Relaxed structures: R-3 La4Ti3O12(01-12) on Pnma BaCO3(100)

1 cell of La4Ti3O12(01-12) on 1 of BaCO3(100), with [2-1-10] along [010]; the film is strained by −3.7% and −4.1% in the plane and +4.0% along its normal. The learned potential PET-MAD placed the film on the substrate, for up to three pairs of terminations. DFT then relaxed up to 6 Å on each side of the interface, with the rest of the substrate held and the rest of the film rigid, and the same atoms of each slab alone.

The interface (12 Ba, 12 C, 16 La, 84 O and 12 Ti atoms), relaxed in r2SCAN+rVV10:
136
Lattice="5.3228 0 0 0 8.9186 0 0 0 50.4" pbc="T T F"
C 1.335 2.238 6.838
O 0.221 1.583 6.857
O 2.446 1.579 6.882
O 1.337 3.523 6.852
Ba 3.994 3.58 7.704
Ba 1.326 8.274 7.805
O 2.872 6.088 8.673
O 5.106 6.087 8.684
C 3.989 6.724 8.701
O 3.99 8.019 8.692
O 1.331 0.887 9.936
C 1.332 2.182 9.89
O 0.215 2.82 9.893
O 2.448 2.82 9.898
Ba 1.333 5.201 10.815
Ba 3.991 0.742 10.918
O 3.992 5.343 11.869
C 3.992 6.636 11.918
O 2.871 7.284 11.919
O 5.113 7.284 11.919
O 0.21 1.635 12.975
O 2.452 1.635 12.975
C 1.331 2.283 12.976
O 1.331 3.576 13.025
Ba 3.992 3.711 14.04
Ba 1.331 8.171 13.989
O 3.992 8.036 15.004
O 2.871 6.094 15.054
O 5.113 6.094 15.054
C 3.992 6.742 15.053
C 1.331 2.176 16.111
O 0.21 2.825 16.111
O 2.452 2.825 16.111
O 1.331 0.883 16.16
Ba 1.331 5.207 17.125
Ba 3.992 0.748 17.176
O 3.992 5.343 18.14
C 3.992 6.636 18.189
O 2.871 7.284 18.19
O 5.113 7.284 18.19
O 0.21 1.635 19.246
O 2.452 1.635 19.246
C 1.331 2.283 19.247
O 1.331 3.566 19.316
Ba 1.331 8.197 20.243
Ba 3.991 3.683 20.362
O 3.993 7.984 20.9
C 3.986 6.738 21.125
O 2.869 6.081 21.218
O 5.105 6.078 21.234
O 0.249 2.975 22.634
O 2.463 3.143 22.722
C 1.367 2.629 23.145
Ba 1.295 5.642 23.366
O 2.83 8.108 23.649
O 5.094 8.137 23.733
C 3.962 7.542 23.82
O 3.98 6.249 24.094
O 1.391 1.829 24.177
Ba 4.043 2.19 24.681
O 0.284 4.099 25.838
La 1.364 8.714 25.769
O 3.855 8.347 26.086
La 4.062 5.928 26.527
O 1.539 6.508 26.514
O 2.958 3.877 26.676
O 5.252 1.629 26.918
Ti 1.306 3.094 26.948
O 2.478 1.418 27.282
Ti 4.037 0.332 27.677
O 0.28 8.214 28.111
Ti 1.374 6.619 28.396
O 2.837 7.96 28.519
O 5.154 5.623 28.635
O 1.063 3.231 28.763
La 3.958 3.466 28.976
O 2.582 5.44 29.151
O 4.234 0.985 29.599
La 1.373 0.928 29.664
La 4.003 7.172 30.418
O 1.105 7.144 30.533
O 2.794 2.68 30.881
La 1.367 4.611 31.14
O 4.293 4.849 31.245
O 0.261 2.414 31.468
O 2.48 0.199 31.71
Ti 3.989 1.524 31.695
O 5.114 8.847 32.206
Ti 1.338 7.738 32.386
O 2.885 6.632 32.567
Ti 4.009 5.036 33.076
O 0.193 6.362 33.062
O 2.414 4.146 33.303
O 3.694 1.698 33.532
La 1.313 1.963 33.629
O 5.193 3.899 33.923
O 1.6 8.236 34.292
La 4.024 8.293 34.371
La 1.314 5.587 35.089
O 3.736 5.649 35.167
O 0.143 1.062 35.542
La 4.024 2.997 35.831
O 1.642 3.264 35.932
O 2.922 0.814 36.159
O 5.141 7.518 36.401
Ti 1.327 8.843 36.386
O 2.452 7.247 36.897
Ti 4 6.138 37.077
O 0.224 5.032 37.258
Ti 1.348 3.436 37.767
O 2.855 4.762 37.753
O 5.075 2.547 37.994
O 1.032 0.099 38.223
La 3.974 0.363 38.32
O 2.541 2.285 38.563
O 4.253 6.701 38.951
La 1.344 6.687 39.076
La 3.952 4.009 39.781
O 1.087 3.981 39.907
O 2.793 8.421 40.206
La 1.366 1.46 40.472
O 4.306 1.735 40.654
O 0.24 8.189 40.919
O 2.463 5.935 41.047
Ti 3.939 7.274 41.063
O 4.996 5.625 41.38
Ti 1.23 4.582 41.874
O 2.824 3.538 42.137
Ti 3.999 1.826 42.473
O 2.384 0.966 42.573
O 0.023 3.364 42.611
O 3.785 7.341 42.941
La 1.168 8.022 43.069
La 3.885 5.145 43.44
O 5.034 0.822 43.481
O 1.409 5.559 43.545

The strained slab of R-3 La4Ti3O12(01-12) alone (16 La, 48 O and 12 Ti atoms), relaxed in r2SCAN+rVV10:
76
Lattice="5.3228 0 0 0 8.9186 0 0 0 30.72" pbc="T T F"
O 3.935 8.329 6.537
O 0.29 4.12 6.589
La 1.432 8.734 6.651
La 4.157 5.885 7.024
O 1.518 6.533 7.14
O 5.312 1.596 7.494
O 2.938 4.02 7.528
Ti 1.326 3.142 7.622
O 2.514 1.449 7.95
Ti 4.094 0.386 8.207
O 0.31 8.239 8.713
Ti 1.384 6.598 9.025
O 2.85 7.941 8.996
O 5.083 5.685 9.172
O 1.024 3.237 9.44
La 3.954 3.502 9.622
O 2.529 5.47 9.898
O 4.226 0.967 10.18
La 1.375 0.944 10.306
La 3.983 7.209 10.999
O 1.076 7.194 11.134
O 2.789 2.68 11.529
La 1.354 4.619 11.806
O 4.296 4.87 11.872
O 0.255 2.419 12.094
O 2.474 0.204 12.336
Ti 3.983 1.529 12.321
O 5.108 8.852 12.832
Ti 1.332 7.743 13.012
O 2.879 6.637 13.193
Ti 4.003 5.041 13.702
O 0.187 6.367 13.688
O 2.408 4.152 13.929
O 3.688 1.704 14.158
La 1.307 1.968 14.255
O 5.187 3.904 14.549
O 1.594 8.241 14.918
La 4.018 8.299 14.997
La 1.308 5.592 15.715
O 3.73 5.654 15.793
O 0.138 1.067 16.168
La 4.018 3.002 16.457
O 1.636 3.269 16.558
O 2.916 0.819 16.785
O 5.136 7.523 17.027
Ti 1.321 8.848 17.012
O 2.446 7.253 17.523
Ti 3.994 6.143 17.703
O 0.218 5.038 17.884
Ti 1.342 3.441 18.393
O 2.849 4.767 18.379
O 5.069 2.552 18.62
O 1.026 0.104 18.849
La 3.968 0.368 18.946
O 2.535 2.29 19.189
O 4.247 6.706 19.577
La 1.338 6.692 19.702
La 3.946 4.014 20.407
O 1.081 3.986 20.533
O 2.787 8.426 20.832
La 1.36 1.465 21.098
O 4.3 1.74 21.28
O 0.234 8.194 21.545
O 2.457 5.941 21.673
Ti 3.933 7.28 21.689
O 4.99 5.63 22.006
Ti 1.224 4.587 22.5
O 2.818 3.543 22.763
Ti 3.993 1.831 23.099
O 2.378 0.971 23.199
O 0.017 3.369 23.237
O 3.779 7.346 23.567
La 1.162 8.027 23.695
O 5.027 0.827 24.107
La 3.879 5.15 24.066
O 1.402 5.564 24.171
